Relaxed structures from a DFT study of the aqueous cleavage of the Si-Si bond of SiH2-Si on an edge of a ten-atom cage cut from silicon and capped with H, as on a (100) face (a cluster model of silicon) by F⁻; 3 further explicit waters

They can include metastable forms and fragments. Learned potentials proposed many of the starting structures.

The reactants' complex (1 F, 22 H, 3 O and 10 Si atoms, charge -1, singlet), relaxed in B3LYP-D4 in a continuum of water:
36
pbc="F F F"
Si -2.753 0.868 2.214
Si -3.51 1.072 0.001
Si -3.294 -0.997 -1.087
Si -1.043 -1.669 -1.088
Si -0.348 -1.87 1.144
Si -0.5 0.207 2.226
Si 0.759 1.842 1.109
Si 0.042 2.018 -1.118
Si -2.211 2.677 -1.115
Si 0.197 -0.041 -2.235
F 3.785 -0.99 -0.032
O 4.049 1.181 -1.41
O 2.862 -3.125 -1.167
O 3.535 -1.008 2.543
H -3.58 -0.138 2.938
H -2.903 2.173 2.918
H -4.942 1.492 -0.003
H -4.128 -2.018 -0.392
H -3.787 -0.882 -2.487
H -0.915 -2.985 -1.778
H -1.236 -2.844 1.839
H 1.043 -2.396 1.218
H -0.025 0.076 3.634
H 2.209 1.525 1.175
H 0.548 3.153 1.786
H 0.859 3.04 -1.834
H -2.354 3.996 -0.437
H -2.696 2.83 -2.515
H -0.37 0.113 -3.604
H 1.618 -0.454 -2.377
H 3.443 1.095 -2.16
H 3.926 0.338 -0.887
H 3.201 -2.299 -0.719
H 2.179 -3.464 -0.57
H 3.611 -1.004 1.547
H 2.729 -1.513 2.725

The products' complex (1 F, 22 H, 3 O and 10 Si atoms, charge -1, singlet), relaxed in B3LYP-D4 in a continuum of water:
36
pbc="F F F"
Si 0.886 -2.459 -2.594
Si 2.602 -1.388 -1.414
Si 2.314 -1.769 0.883
Si 0.287 -0.916 1.7
Si -1.402 -1.958 0.45
Si -1.168 -1.607 -1.86
Si -1.337 0.645 -2.508
Si 0.663 1.86 -2.718
Si 2.658 0.904 -1.932
Si 0.181 1.393 1.262
F 0.006 1.788 3.005
O -3.472 1.234 2.566
O -1.73 0.716 4.753
O -1.329 2.161 1.03
H 0.948 -3.93 -2.359
H 1.042 -2.23 -4.059
H 3.915 -1.97 -1.828
H 2.387 -3.242 1.111
H 3.468 -1.168 1.613
H 0.157 -1.382 3.117
H -1.393 -3.435 0.669
H -2.749 -1.475 0.868
H -2.268 -2.341 -2.557
H -2.238 1.37 -1.565
H -2.041 0.672 -3.826
H 0.85 2.175 -4.169
H 3.7 1.087 -2.988
H 3.132 1.664 -0.743
H 1.424 2.219 1.236
H 0.299 1.028 -0.26
H -3.007 1.007 3.399
H -2.748 1.578 1.996
H -1.851 1.347 5.478
H -1.04 1.118 4.177
H -1.624 2.133 0.107
H 0.474 3.174 -2.041

An intermediate (1 F, 22 H, 3 O and 10 Si atoms, charge -1, singlet), relaxed in B3LYP-D4 in a continuum of water:
36
pbc="F F F"
Si 2.221 1.09 -3.411
Si 0.19 2.127 -2.869
Si 0.351 3.088 -0.731
Si 1.304 1.726 0.932
Si 3.071 0.386 0.156
Si 2.611 -0.655 -1.894
Si 0.72 -2.038 -1.705
Si -1.29 -1.005 -1.014
Si -1.494 0.494 -2.829
Si -0.264 0.353 2.011
F -0.006 0.626 3.641
O -2.076 -2.893 3.384
O -3.589 -2.121 1.213
O -1.845 -0.908 5.321
H 3.351 2.063 -3.381
H 2.145 0.56 -4.804
H -0.059 3.247 -3.831
H 1.181 4.327 -0.809
H -1.002 3.513 -0.267
H 1.862 2.63 1.986
H 3.389 -0.622 1.21
H 4.279 1.25 0.009
H 3.849 -1.391 -2.304
H 1.129 -3.136 -0.77
H 0.549 -2.72 -3.027
H -0.586 0.04 -0.132
H -2.795 1.238 -2.801
H -1.488 -0.203 -4.155
H -0.023 -1.102 1.901
H -1.691 0.712 1.862
H -2.613 -2.602 2.605
H -1.18 -3.007 3.032
H -2.968 -1.851 0.485
H -4.081 -1.31 1.419
H -1.201 -0.294 4.931
H -1.949 -1.61 4.636

An intermediate (1 F, 22 H, 3 O and 10 Si atoms, charge -1, singlet), relaxed in B3LYP-D4 in a continuum of water:
36
pbc="F F F"
Si 3.214 -1.783 -1.251
Si 2.96 -0.935 0.918
Si 2.428 1.351 0.808
Si 0.986 2.076 -0.918
Si 0.765 0.612 -2.746
Si 1.13 -1.666 -2.32
Si -0.492 -2.745 -1.004
Si -0.833 -1.715 1.088
Si 1.281 -2.147 2.024
Si -1.009 2.87 0.035
F -0.396 4.383 0.526
O -1.946 0.964 -0.592
O -3.127 0.353 2.662
O -4.493 1.085 0.379
H 4.244 -1.02 -2.015
H 3.684 -3.198 -1.181
H 4.266 -1.033 1.642
H 3.705 2.11 0.657
H 1.844 1.781 2.113
H 1.661 3.293 -1.466
H -0.547 0.838 -3.415
H 1.811 1.019 -3.733
H 1.242 -2.325 -3.659
H -1.747 -2.739 -1.823
H -0.063 -4.183 -0.999
H -1.6 -2.858 1.736
H 1.745 -3.573 2.034
H 1.349 -1.722 3.459
H -1.402 2.401 1.381
H -2.09 3.383 -0.836
H -2.91 1.026 -0.363
H -1.621 0.205 -0.036
H -2.41 -0.128 2.184
H -2.69 1.156 2.989
H -4.819 1.995 0.451
H -4.121 0.872 1.27

A reactant or product on its own (1 F, 17 H and 10 Si atoms, singlet), relaxed in B3LYP-D4 in a continuum of water:
28
pbc="F F F"
F 0.604 3.824 3.497
Si -0.346 2.486 3.561
Si -0.259 1.355 1.514
Si -1.542 -0.601 1.735
Si -1.279 -2.064 -0.083
Si -2.082 -1.153 -2.093
Si -0.865 0.733 -2.785
Si 1.442 0.295 -2.807
Si 2.207 -0.626 -0.787
Si 1.981 0.857 1.018
Si 0.998 -2.583 -0.319
H -1.704 2.971 3.91
H 0.189 1.654 4.666
H -0.842 2.224 0.459
H -1.094 -1.3 2.972
H -2.974 -0.235 1.91
H -2.048 -3.309 0.211
H -1.965 -2.198 -3.149
H -3.524 -0.807 -1.955
H -1.306 1.13 -4.152
H -1.145 1.868 -1.868
H 1.723 -0.683 -3.896
H 2.194 1.544 -3.113
H 3.655 -0.959 -0.938
H 2.721 2.122 0.754
H 2.575 0.224 2.229
H 1.507 -3.206 0.935
H 1.178 -3.564 -1.425
